Relaxed point defects in CdRh2S4 (Fd-3m)

Each is one defect in a periodic cell, named by the atoms that it adds and removes. Nearby atoms may have rearranged, and its site needn't be the most stable one. Unless it was free, the lattice is the bulk crystal's, which may come from another functional.

One interstitial H atom (Cd8HRh16S32, charge +1), loosely relaxed in r2SCAN:
57
Lattice="0 0 10.2024 0 -10.2024 0 10.2024 0 0" pbc="T T T"
Rh 5.114 -10.201 0.002
Rh 7.662 -7.654 0.004
Rh 0.009 -5.103 0.012
Rh 2.568 -2.548 0.001
S 7.481 -10.019 0.186
S 5.297 -7.836 0.193
S 2.389 -4.918 0.199
S 0.197 -2.733 0.182
Cd 1.293 -8.931 1.273
Cd 6.393 -3.818 1.268
S 5.297 -10.011 2.367
S 7.475 -7.836 2.367
S 0.19 -4.905 2.368
S 2.378 -2.719 2.365
Rh 2.56 -5.081 2.55
Rh 0.012 -2.542 2.543
Rh 7.663 -10.198 2.551
Rh 5.11 -7.648 2.556
S 2.743 -7.465 2.739
S 4.94 -5.277 2.738
S 7.846 -2.361 2.73
S 10.03 -0.173 2.729
Cd 8.937 -6.397 3.807
Cd 3.843 -1.255 3.815
S 4.942 -7.466 4.927
S 2.454 -5.283 4.912
S 10.022 -2.333 4.9
S 7.846 -0.176 4.918
Rh 0.009 -10.186 5.097
Rh 2.563 -7.655 5.123
Rh 5.188 -5.105 5.1
Rh 7.676 -2.545 5.099
S 2.389 -10.003 5.286
S 0.191 -7.829 5.301
S 7.486 -4.909 5.296
S 5.311 -2.718 5.286
H 3.476 -4.589 5.556
Cd 6.395 -8.936 6.387
Cd 1.11 -3.685 6.52
S 0.197 -10.022 7.468
S 2.381 -7.836 7.484
S 5.308 -4.919 7.484
S 7.495 -2.728 7.475
Rh 2.568 -10.199 7.656
Rh 0.015 -7.662 7.666
Rh 7.672 -5.104 7.66
Rh 5.129 -2.55 7.655
S 7.849 -7.473 7.841
S 2.761 -2.361 7.84
S 4.936 -0.185 7.84
S 10.019 -5.306 7.866
Cd 3.845 -6.387 8.95
Cd 8.938 -1.26 8.942
S 10.03 -7.473 10.033
S 7.846 -5.287 10.028
S 4.936 -2.364 10.019
S 2.745 -0.183 10.022

One interstitial H atom (Cd8HRh16S32, charge -1), loosely relaxed in r2SCAN:
57
Lattice="0 0 10.2024 0 -10.2024 0 10.2024 0 0" pbc="T T T"
Rh 5.121 -10.177 0.028
Rh 7.657 -7.62 0.037
Rh 2.583 -2.536 0.004
S 2.413 -4.907 0.141
S 7.486 -9.987 0.214
S 5.287 -7.805 0.21
S 0.208 -2.716 0.167
Cd 1.265 -8.937 1.265
Cd 6.338 -3.86 1.346
S 0.147 -4.898 2.288
S 5.287 -9.99 2.399
S 7.473 -7.788 2.417
S 2.366 -2.742 2.371
Rh 2.476 -5.117 2.514
Rh 0.001 -2.544 2.541
Rh 7.657 -10.168 2.579
Rh 5.079 -7.614 2.584
S 2.715 -7.489 2.715
S 7.833 -2.345 2.746
S 4.845 -5.246 2.821
S 10.027 -0.172 2.751
Cd 3.873 -1.321 3.845
Cd 9.049 -6.348 3.855
S 2 -5.42 4.782
S 10.049 -2.358 4.908
S 7.834 -0.148 4.947
S 4.845 -7.383 4.954
Rh 2.476 -7.687 5.087
Rh 5.219 -5.065 5.139
Rh 7.702 -2.516 5.122
Rh 0.018 -0.025 5.12
S 2.413 -10.06 5.293
S 0.148 -7.915 5.303
H 3.682 -4.942 5.259
S 7.727 -4.876 5.326
S 5.36 -2.724 5.307
Cd 6.339 -8.857 6.342
Cd 1.237 -3.741 6.461
S 0.209 -10.032 7.488
S 2.366 -7.833 7.462
S 5.36 -4.893 7.48
S 7.52 -2.711 7.493
Rh 2.583 -10.2 7.664
Rh 0.001 -7.658 7.657
Rh 7.702 -5.083 7.686
Rh 5.158 -2.527 7.672
S 10.049 -5.292 7.845
S 2.789 -2.356 7.847
S 7.833 -7.458 7.859
S 4.957 -0.155 7.856
Cd 3.873 -6.357 8.881
Cd 8.932 -1.239 8.963
S 10.026 -7.452 10.029
S 4.956 -2.348 10.045
S 2.753 -0.166 10.035
S 7.834 -5.254 10.054
Rh 0.018 -5.083 10.178

One interstitial H atom (Cd8HRh16S32, atomic moments summing to 0.8 μB), loosely relaxed in r2SCAN:
57
Lattice="0 0 10.2024 0 -10.2024 0 10.2024 0 0" pbc="T T T"
Rh 5.115 -10.191 0.011
Rh 7.658 -7.641 0.018
Rh 0.013 -5.099 0.008
Rh 2.576 -2.546 0.003
S 7.481 -10.007 0.196
S 5.29 -7.824 0.199
S 2.402 -4.918 0.176
S 0.203 -2.729 0.177
Cd 1.282 -8.938 1.264
Cd 6.361 -3.839 1.308
S 0.164 -4.903 2.344
S 5.29 -10.003 2.378
S 7.466 -7.816 2.385
S 2.373 -2.731 2.371
Rh 2.512 -5.103 2.539
Rh 0.007 -2.54 2.543
Rh 7.659 -10.183 2.562
Rh 5.092 -7.635 2.568
S 2.727 -7.479 2.723
S 7.84 -2.352 2.741
S 10.027 -0.169 2.736
S 4.89 -5.263 2.776
Cd 8.962 -6.382 3.821
Cd 3.867 -1.291 3.836
S 4.89 -7.427 4.94
S 2.263 -5.336 4.866
S 10.038 -2.329 4.902
S 7.839 -0.151 4.929
Rh 0.012 -10.195 5.104
Rh 2.511 -7.663 5.1
Rh 5.248 -5.087 5.115
Rh 7.696 -2.52 5.115
S 2.401 -10.025 5.284
S 0.164 -7.858 5.3
S 7.648 -4.879 5.324
S 5.346 -2.723 5.295
H 3.514 -4.829 5.373
Cd 6.361 -8.894 6.363
Cd 1.142 -3.7 6.502
S 0.204 -10.025 7.474
S 2.373 -7.831 7.471
S 5.346 -4.907 7.479
S 7.51 -2.714 7.488
Rh 2.576 -10.199 7.655
Rh 0.007 -7.659 7.663
Rh 7.696 -5.088 7.682
Rh 5.145 -2.54 7.662
S 7.84 -7.462 7.849
S 2.774 -2.362 7.84
S 4.946 -0.172 7.845
S 10.038 -5.3 7.873
Cd 3.868 -6.366 8.912
Cd 8.941 -1.248 8.954
S 10.027 -7.467 10.033
S 4.945 -2.358 10.031
S 2.747 -0.179 10.023
S 7.839 -5.274 10.052
